Relaxed structures: Cs2SnCl2At2

Hydrostatic pressure was applied to Cs2SnCl2At2. The atoms and the lattice relaxed at each pressure.

Cs2SnCl2At2 (I4/mmm), relaxed in PBEsol (VASP):
{"group": "I4/mmm", "cell": {"a": 5.566, "c": 19.061}, "sites": [["At", "4e", 0, 0, 0.1686], ["Cl", "4c", 0, 0.5, 0], ["Cs", "4e", 0, 0, 0.3738], ["Sn", "2a", 0, 0, 0]]}

Cs2SnCl2At2 (I4/mmm), relaxed in SCAN (VASP):
{"group": "I4/mmm", "cell": {"a": 5.636, "c": 19.215}, "sites": [["At", "4e", 0, 0, 0.1682], ["Cl", "4c", 0, 0.5, 0], ["Cs", "4e", 0, 0, 0.3748], ["Sn", "2a", 0, 0, 0]]}

Cs2SnCl2At2 (I4/mmm), at 0.5 GPa, relaxed in HSE06 (VASP):
{"group": "I4/mmm", "cell": {"a": 5.619, "c": 19.278}, "sites": [["At", "4e", 0, 0, 0.1679], ["Cl", "4c", 0, 0.5, 0], ["Cs", "4e", 0, 0, 0.3723], ["Sn", "2a", 0, 0, 0]]}

Cs2SnCl2At2 (I4/mmm), at 0.5 GPa, relaxed in PBEsol (VASP):
{"group": "I4/mmm", "cell": {"a": 5.519, "c": 18.792}, "sites": [["At", "4e", 0, 0, 0.1704], ["Cl", "4c", 0, 0.5, 0], ["Cs", "4e", 0, 0, 0.3738], ["Sn", "2a", 0, 0, 0]]}

Cs2SnCl2At2 (I4/mmm), at 0.5 GPa, relaxed in r2SCAN (VASP):
{"group": "I4/mmm", "cell": {"a": 5.596, "c": 19.122}, "sites": [["At", "4e", 0, 0, 0.1695], ["Cl", "4c", 0, 0.5, 0], ["Cs", "4e", 0, 0, 0.3743], ["Sn", "2a", 0, 0, 0]]}

Cs2SnCl2At2 (I4/mmm), at 0.5 GPa, relaxed in SCAN (VASP):
{"group": "I4/mmm", "cell": {"a": 5.584, "c": 18.966}, "sites": [["At", "4e", 0, 0, 0.1697], ["Cl", "4c", 0, 0.5, 0], ["Cs", "4e", 0, 0, 0.3745], ["Sn", "2a", 0, 0, 0]]}

Cs2SnCl2At2 (I4/mmm), at 1 GPa, relaxed in HSE06 (VASP):
{"group": "I4/mmm", "cell": {"a": 5.576, "c": 19.013}, "sites": [["At", "4e", 0, 0, 0.1695], ["Cl", "4c", 0, 0.5, 0], ["Cs", "4e", 0, 0, 0.3725], ["Sn", "2a", 0, 0, 0]]}

Cs2SnCl2At2 (I4/mmm), at 1 GPa, relaxed in PBEsol (VASP):
{"group": "I4/mmm", "cell": {"a": 5.478, "c": 18.573}, "sites": [["At", "4e", 0, 0, 0.1717], ["Cl", "4c", 0, 0.5, 0], ["Cs", "4e", 0, 0, 0.3742], ["Sn", "2a", 0, 0, 0]]}

Cs2SnCl2At2 (I4/mmm), at 1 GPa, relaxed in r2SCAN (VASP):
{"group": "I4/mmm", "cell": {"a": 5.553, "c": 18.908}, "sites": [["At", "4e", 0, 0, 0.1708], ["Cl", "4c", 0, 0.5, 0], ["Cs", "4e", 0, 0, 0.3744], ["Sn", "2a", 0, 0, 0]]}

Cs2SnCl2At2 (I4/mmm), at 1 GPa, relaxed in SCAN (VASP):
{"group": "I4/mmm", "cell": {"a": 5.54, "c": 18.763}, "sites": [["At", "4e", 0, 0, 0.1711], ["Cl", "4c", 0, 0.5, 0], ["Cs", "4e", 0, 0, 0.3746], ["Sn", "2a", 0, 0, 0]]}

Cs2SnCl2At2 (I4/mmm), at 2 GPa, relaxed in HSE06 (VASP):
{"group": "I4/mmm", "cell": {"a": 5.498, "c": 18.627}, "sites": [["At", "4e", 0, 0, 0.1718], ["Cl", "4c", 0, 0.5, 0], ["Cs", "4e", 0, 0, 0.3732], ["Sn", "2a", 0, 0, 0]]}

Cs2SnCl2At2 (I4/mmm), at 2 GPa, relaxed in PBEsol (VASP):
{"group": "I4/mmm", "cell": {"a": 5.408, "c": 18.235}, "sites": [["At", "4e", 0, 0, 0.1738], ["Cl", "4c", 0, 0.5, 0], ["Cs", "4e", 0, 0, 0.375], ["Sn", "2a", 0, 0, 0]]}

Cs2SnCl2At2 (I4/mmm), at 2 GPa, relaxed in r2SCAN (VASP):
{"group": "I4/mmm", "cell": {"a": 5.48, "c": 18.568}, "sites": [["At", "4e", 0, 0, 0.1728], ["Cl", "4c", 0, 0.5, 0], ["Cs", "4e", 0, 0, 0.3748], ["Sn", "2a", 0, 0, 0]]}

Cs2SnCl2At2 (I4/mmm), at 2 GPa, relaxed in SCAN (VASP):
{"group": "I4/mmm", "cell": {"a": 5.467, "c": 18.461}, "sites": [["At", "4e", 0, 0, 0.1727], ["Cl", "4c", 0, 0.5, 0], ["Cs", "4e", 0, 0, 0.3751], ["Sn", "2a", 0, 0, 0]]}
